Relaxed structures: Cm ScAl3N4(010) [wurtzite (11-20)] on F-43m AlP(110)

2 cells of ScAl3N4(010) on 5 of AlP(110), with [001] along [001]; the film is strained by −2.3% and −4.5% in the plane and +3.2% along its normal. The learned potential PET-MAD placed the film on the substrate, for up to three pairs of terminations. DFT then relaxed up to 6 Å on each side of the interface, with the rest of the substrate held and the rest of the film rigid, and the same atoms of each slab alone.

The interface (122 Al, 96 N, 50 P and 24 Sc atoms), relaxed in r2SCAN+rVV10:
292
Lattice="0 5.4636 0 -19.3167 0 0 0 0 51.2" pbc="T T F"
P -15.458 1.223 6.814
P -11.595 1.223 6.814
P -7.732 1.223 6.814
P -3.868 1.223 6.814
P -0.005 1.223 6.814
Al -17.389 2.326 7.422
Al -13.526 2.326 7.422
Al -9.663 2.326 7.422
Al -5.799 2.326 7.422
Al -1.936 2.326 7.422
Al -15.454 0.003 8.836
Al -11.591 0.003 8.836
Al -7.728 0.003 8.836
Al -3.864 0.003 8.836
Al -0.001 0.003 8.836
P -17.387 4.099 8.931
P -13.524 4.099 8.931
P -9.66 4.099 8.931
P -5.797 4.099 8.931
P -1.934 4.099 8.931
P -15.453 1.342 10.83
P -11.59 1.342 10.83
P -7.727 1.342 10.83
P -3.863 1.342 10.83
P 0 1.342 10.83
Al -17.384 2.717 10.868
Al -13.52 2.717 10.868
Al -9.657 2.717 10.868
Al -5.794 2.717 10.868
Al -1.93 2.717 10.868
Al -15.453 0 12.776
Al -11.59 0 12.776
Al -7.727 0 12.776
Al -3.863 0 12.776
Al 0 0 12.776
P -17.385 4.098 12.776
P -13.522 4.098 12.776
P -9.658 4.098 12.776
P -5.795 4.098 12.776
P -1.932 4.098 12.776
P -15.453 1.366 14.708
P -11.59 1.366 14.708
P -7.727 1.366 14.708
P -3.863 1.366 14.708
P 0 1.366 14.708
Al -17.385 2.732 14.708
Al -13.522 2.732 14.708
Al -9.658 2.732 14.708
Al -5.795 2.732 14.708
Al -1.932 2.732 14.708
Al -15.453 0 16.64
Al -11.59 0 16.64
Al -7.727 0 16.64
Al -3.863 0 16.64
Al 0 0 16.64
P -17.385 4.098 16.64
P -13.522 4.098 16.64
P -9.658 4.098 16.64
P -5.795 4.098 16.64
P -1.932 4.098 16.64
P -15.453 1.366 18.571
P -11.59 1.366 18.571
P -7.727 1.366 18.571
P -3.863 1.366 18.571
P 0 1.366 18.571
Al -17.385 2.732 18.571
Al -13.522 2.732 18.571
Al -9.658 2.732 18.571
Al -5.795 2.732 18.571
Al -1.932 2.732 18.571
P -1.868 4.142 20.42
P -9.72 4.153 20.421
Al -3.866 5.413 20.446
Al -19.24 0.005 20.479
P -17.32 4.131 20.496
P -13.547 4.095 20.541
Al -7.763 5.447 20.533
Al -11.656 0.046 20.577
Al -15.42 0.067 20.561
P -5.822 4.04 20.571
Al -9.819 2.694 22.221
Al -1.814 2.696 22.246
P -19.174 1.417 22.39
P -3.757 1.353 22.379
Al -17.296 2.837 22.439
P -7.898 1.321 22.514
Al -5.821 2.533 22.475
Al -13.472 2.761 22.503
P -11.656 1.278 22.604
P -15.437 1.372 22.595
Al -3.71 4.613 23.134
P -10.077 4.014 24.1
P -1.69 4.013 24.188
Al -0.109 0.165 24.339
P -5.463 3.878 24.36
Al -9.2 0.639 24.536
P -17.473 4.128 24.526
Al -15.33 5.368 24.539
P -13.38 4.017 24.559
Al -7.727 4.051 24.714
Sc -12.221 0.863 25.518
N -17.985 2.908 25.675
Sc -3.016 0.688 25.817
N -7.933 2.672 25.949
N -0.563 0.923 25.989
N -15.479 1.064 26.045
N -12.879 2.85 26.018
N -10.253 1.08 26.072
Al -17.399 1.168 26.103
Al -0.842 2.773 26.089
Al -9.81 2.866 26.145
Al -7.139 0.968 26.157
Al -14.741 2.783 26.189
N -5.291 1.044 26.286
Al -4.736 2.793 26.356
N -2.864 2.579 26.493
N -12.901 0.082 27.355
Sc -17.407 3.794 27.541
Al -14.768 0.106 27.589
Sc -7.435 3.739 27.648
Al -12.25 3.816 27.58
N -3.099 5.372 27.644
Al -9.743 0.218 27.699
Al -0.282 0.18 27.714
N -17.704 0.349 27.723
N -15.288 3.755 27.685
N -10.317 3.831 27.687
Al -4.975 0.081 27.82
N -7.857 0.279 27.803
N -0.613 3.758 27.76
N -5.397 3.73 27.852
Al -2.533 3.693 27.899
Sc -12.421 1.034 29.151
N -10.35 1.048 29.305
Sc -2.722 1.033 29.284
Al -17.052 1.097 29.323
N -15.118 1.06 29.272
N -17.657 2.825 29.28
N -8.025 2.796 29.303
Al -9.883 2.88 29.324
Al -14.681 2.956 29.314
N -12.782 3.078 29.257
N -0.668 1.037 29.363
Al -7.353 1.091 29.389
N -5.413 1.063 29.425
Al -0.194 2.852 29.386
Al -4.945 2.921 29.475
N -3.071 3.017 29.517
N -12.833 0.115 30.911
Al -12.242 3.833 30.941
Al -5.015 0.141 31.04
N -3.163 0.075 30.983
Al -14.691 0.168 30.967
Al -9.829 0.234 30.961
Al -0.133 0.226 30.99
N -17.557 0.346 30.974
N -7.936 0.341 31.004
Sc -17.181 3.795 30.968
N -15.113 3.778 30.981
N -10.309 3.818 30.964
Sc -7.553 3.801 30.972
N -5.491 3.791 31.046
Al -2.515 3.841 31.047
N -0.597 3.826 30.999
N -10.268 1.048 32.633
N -0.609 1.048 32.633
Al -17.061 1.109 32.633
N -15.133 1.101 32.633
Sc -12.332 1.056 32.633
Al -7.403 1.109 32.633
N -5.475 1.101 32.633
Sc -2.674 1.056 32.633
N -17.692 2.82 32.633
N -8.034 2.82 32.633
Al -9.879 2.901 32.633
Al -0.221 2.901 32.633
Al -14.613 2.956 32.633
Al -4.954 2.956 32.633
N -12.717 3.058 32.634
N -3.058 3.058 32.634
N -12.863 0.088 34.285
N -3.205 0.088 34.285
Al -14.708 0.17 34.285
Al -9.783 0.225 34.285
Al -5.05 0.17 34.285
Al -0.125 0.225 34.285
N -17.546 0.326 34.286
N -7.888 0.326 34.286
Sc -17.161 3.788 34.285
N -15.097 3.78 34.285
Al -12.232 3.841 34.286
N -10.304 3.833 34.285
Sc -7.503 3.788 34.285
N -5.439 3.78 34.285
Al -2.573 3.841 34.286
N -0.646 3.833 34.285
N -10.268 1.048 35.937
N -0.609 1.048 35.937
Al -17.061 1.109 35.938
N -15.133 1.101 35.937
Sc -12.332 1.056 35.938
Al -7.403 1.109 35.938
N -5.475 1.101 35.937
Sc -2.674 1.056 35.938
N -17.692 2.82 35.938
N -8.034 2.82 35.938
Al -9.879 2.901 35.937
Al -0.221 2.901 35.937
Al -14.613 2.956 35.937
Al -4.954 2.956 35.937
N -12.717 3.058 35.938
N -3.058 3.058 35.938
N -12.863 0.088 37.59
N -3.205 0.088 37.59
Al -14.708 0.17 37.589
Al -9.783 0.225 37.589
Al -5.05 0.17 37.589
Al -0.125 0.225 37.589
N -17.546 0.326 37.59
N -7.888 0.326 37.59
Sc -17.161 3.788 37.59
N -15.097 3.78 37.589
Al -12.232 3.841 37.59
N -10.304 3.833 37.589
Sc -7.503 3.788 37.59
N -5.439 3.78 37.589
Al -2.573 3.841 37.59
N -0.646 3.833 37.589
N -10.268 1.048 39.241
N -0.609 1.048 39.241
Al -17.061 1.109 39.242
N -15.133 1.101 39.241
Sc -12.332 1.056 39.242
Al -7.403 1.109 39.242
N -5.475 1.101 39.241
Sc -2.674 1.056 39.242
N -17.692 2.82 39.242
N -8.034 2.82 39.242
Al -9.879 2.901 39.242
Al -0.221 2.901 39.242
Al -14.613 2.956 39.241
Al -4.954 2.956 39.241
N -12.717 3.058 39.242
N -3.058 3.058 39.242
Al -9.798 0.217 40.846
Al -0.14 0.217 40.846
Al -14.692 0.149 40.855
N -12.835 0.108 40.941
Al -5.033 0.149 40.855
N -3.176 0.108 40.941
N -17.562 0.325 40.887
N -7.903 0.325 40.887
Sc -17.182 3.774 40.925
N -15.12 3.772 40.863
Al -12.231 3.843 40.883
N -10.295 3.821 40.883
Sc -7.524 3.774 40.925
N -5.462 3.772 40.863
Al -2.573 3.843 40.883
N -0.636 3.821 40.883
N -15.113 1.058 42.507
N -10.329 1.065 42.466
N -5.455 1.058 42.507
N -0.671 1.065 42.466
Al -14.688 2.927 42.529
Al -9.859 2.876 42.521
Al -5.03 2.927 42.529
Al -0.2 2.876 42.521
N -12.787 3.078 42.53
N -3.129 3.078 42.53
Al -17.035 1.065 42.554
Al -7.376 1.065 42.554
N -17.666 2.798 42.638
N -8.008 2.798 42.638
Sc -12.402 1.08 42.668
Sc -2.743 1.08 42.668
Al -9.669 0.04 43.821
Al -0.01 0.04 43.821
Al -12.15 4.005 43.986
Al -2.492 4.005 43.986
Al -14.675 5.395 43.96
Al -5.016 5.395 43.96
N -17.565 0.211 44.126
N -7.907 0.211 44.126
N -15.27 3.715 44.082
N -5.612 3.715 44.082
N -10.339 3.837 44.068
N -0.681 3.837 44.068
N -12.927 0.101 44.374
N -3.269 0.101 44.374
Sc -17.22 3.679 44.397
Sc -7.561 3.679 44.397

The strained slab of Cm ScAl3N4(010) [wurtzite (11-20)] alone (72 Al, 96 N and 24 Sc atoms), relaxed in r2SCAN+rVV10:
192
Lattice="0 5.4636 0 -19.3167 0 0 0 0 32" pbc="T T F"
Sc -12.387 0.947 6.705
Sc -2.728 0.947 6.705
N -17.764 2.843 6.723
N -8.105 2.843 6.723
N -12.74 2.94 7.008
N -3.081 2.94 7.008
N -10.453 1.003 7.055
N -0.795 1.003 7.056
N -15.18 1.121 7.053
N -5.521 1.121 7.053
Al -16.985 1.281 7.115
Al -7.327 1.281 7.115
Al -9.852 2.681 7.15
Al -0.194 2.681 7.15
Al -14.502 2.782 7.305
Al -4.844 2.782 7.305
Sc -17.236 3.833 8.435
Sc -7.578 3.833 8.435
N -12.847 0.071 8.465
N -3.188 0.071 8.465
Al -14.691 0.155 8.592
Al -9.855 0.21 8.597
Al -5.033 0.155 8.592
Al -0.197 0.21 8.598
N -17.618 0.362 8.59
N -7.96 0.362 8.589
Al -12.201 3.814 8.561
N -10.283 3.804 8.613
Al -2.542 3.814 8.562
N -0.625 3.804 8.613
N -15.171 3.811 8.66
N -5.512 3.811 8.66
Al -17.046 1.128 10.229
N -15.111 1.107 10.242
Sc -12.364 1.071 10.154
Al -7.388 1.128 10.228
N -5.453 1.107 10.242
Sc -2.705 1.071 10.154
N -17.66 2.851 10.159
N -8.001 2.851 10.159
N -12.743 3.088 10.237
N -3.084 3.088 10.237
N -10.303 1.054 10.255
N -0.645 1.054 10.255
Al -9.856 2.886 10.251
Al -0.197 2.886 10.251
Al -14.633 2.977 10.286
Al -4.974 2.977 10.286
Sc -17.186 3.814 11.85
Sc -7.527 3.814 11.85
N -12.837 0.112 11.85
N -3.178 0.112 11.85
Al -14.69 0.187 11.887
Al -9.792 0.243 11.878
Al -5.032 0.187 11.887
Al -0.134 0.243 11.878
N -17.559 0.361 11.87
N -7.901 0.361 11.87
N -15.122 3.811 11.902
N -10.28 3.841 11.874
N -5.464 3.811 11.902
N -0.622 3.841 11.874
Al -12.21 3.857 11.869
Al -2.551 3.857 11.869
Al -17.056 1.13 13.521
N -15.128 1.122 13.52
Sc -12.326 1.077 13.521
N -10.262 1.069 13.52
Al -7.397 1.13 13.521
N -5.469 1.122 13.52
Sc -2.668 1.077 13.521
N -0.604 1.069 13.52
N -17.687 2.841 13.521
N -8.028 2.841 13.521
Al -9.874 2.922 13.52
Al -0.215 2.922 13.52
Al -14.607 2.977 13.52
Al -4.949 2.977 13.52
N -12.711 3.079 13.521
N -3.053 3.079 13.521
N -12.858 0.109 15.173
N -3.199 0.109 15.173
Al -14.703 0.191 15.172
Al -9.778 0.245 15.172
Al -5.045 0.191 15.172
Al -0.12 0.245 15.172
N -17.541 0.347 15.173
N -7.882 0.347 15.173
Sc -17.156 3.809 15.173
N -15.091 3.801 15.172
Sc -7.497 3.809 15.173
N -5.433 3.801 15.172
Al -12.226 3.862 15.173
N -10.299 3.854 15.172
Al -2.568 3.862 15.173
N -0.64 3.854 15.172
Al -17.056 1.13 16.825
N -15.128 1.122 16.824
Sc -12.326 1.077 16.825
N -10.262 1.069 16.825
Al -7.397 1.13 16.825
N -5.469 1.122 16.824
Sc -2.668 1.077 16.825
N -0.604 1.069 16.825
N -17.687 2.841 16.825
N -8.028 2.841 16.825
Al -9.874 2.922 16.825
Al -0.215 2.922 16.825
Al -14.607 2.977 16.825
Al -4.949 2.977 16.825
N -12.711 3.079 16.825
N -3.053 3.079 16.825
N -12.858 0.109 18.477
N -3.199 0.109 18.477
Al -14.703 0.191 18.477
Al -9.778 0.245 18.477
Al -5.045 0.191 18.477
Al -0.12 0.245 18.477
N -17.541 0.347 18.477
N -7.882 0.347 18.477
Sc -17.156 3.809 18.477
N -15.091 3.801 18.477
Sc -7.497 3.809 18.477
N -5.433 3.801 18.477
Al -12.226 3.862 18.477
N -10.299 3.854 18.476
Al -2.568 3.862 18.477
N -0.64 3.854 18.476
Al -17.056 1.13 20.129
N -15.128 1.122 20.128
Sc -12.326 1.077 20.129
N -10.262 1.069 20.129
Al -7.397 1.13 20.129
N -5.469 1.122 20.128
Sc -2.668 1.077 20.129
N -0.604 1.069 20.129
N -17.687 2.841 20.129
N -8.028 2.841 20.129
Al -9.874 2.922 20.129
Al -0.215 2.922 20.129
Al -14.607 2.977 20.129
Al -4.949 2.977 20.129
N -12.711 3.079 20.13
N -3.053 3.079 20.13
Al -14.687 0.17 21.742
Al -9.793 0.238 21.733
Al -5.028 0.17 21.742
Al -0.134 0.238 21.733
N -15.115 3.792 21.75
N -5.457 3.792 21.75
N -12.829 0.129 21.829
N -3.171 0.129 21.829
N -17.556 0.346 21.774
N -7.898 0.346 21.774
Sc -17.177 3.795 21.812
N -10.289 3.842 21.77
Sc -7.518 3.795 21.812
N -0.631 3.842 21.77
Al -12.226 3.864 21.77
Al -2.568 3.864 21.77
Al -17.029 1.085 23.441
N -15.108 1.079 23.394
N -10.324 1.086 23.354
Al -7.371 1.085 23.441
N -5.449 1.079 23.394
N -0.665 1.086 23.354
Al -14.683 2.948 23.417
Al -9.853 2.897 23.408
Al -5.024 2.948 23.417
Al -0.195 2.897 23.408
N -12.782 3.099 23.417
N -3.123 3.099 23.417
N -17.661 2.819 23.525
N -8.002 2.819 23.525
Sc -12.396 1.101 23.555
Sc -2.738 1.101 23.555
Al -9.663 0.06 24.709
Al -0.005 0.06 24.709
Al -14.669 5.415 24.847
Al -5.011 5.415 24.847
Al -12.145 4.026 24.873
Al -2.486 4.026 24.873
N -17.56 0.232 25.013
N -7.901 0.232 25.013
N -15.265 3.736 24.97
N -5.606 3.736 24.97
N -10.334 3.858 24.955
N -0.676 3.858 24.955
N -12.922 0.122 25.262
N -3.263 0.122 25.262
Sc -17.214 3.7 25.284
Sc -7.556 3.7 25.284
